Relaxed structures from a DFT study of gaseous CF2; name: difluorocarbene

They can include metastable forms and fragments. An ion may have rearranged or come apart. Learned potentials proposed many of the starting structures.

The neutral form of CF2 (1 C and 2 F atoms, singlet), relaxed in ωB97X-D3(BJ):
3
pbc="F F F"
C 0.232 0.42 0.226
F -0.992 0.004 0.386
F 0.76 -0.425 -0.612

The cation of CF2 (1 C and 2 F atoms, charge +1, doublet), relaxed in ωB97X-D3(BJ):
3
pbc="F F F"
C 0.154 0.314 0.144
F -1.002 0.064 0.439
F 0.848 -0.378 -0.583

The anion of CF2 (1 C and 2 F atoms, charge -1, doublet), relaxed in ωB97X-D3(BJ):
3
pbc="F F F"
C 0.277 0.471 0.282
F -1.075 -0.003 0.392
F 0.798 -0.468 -0.673
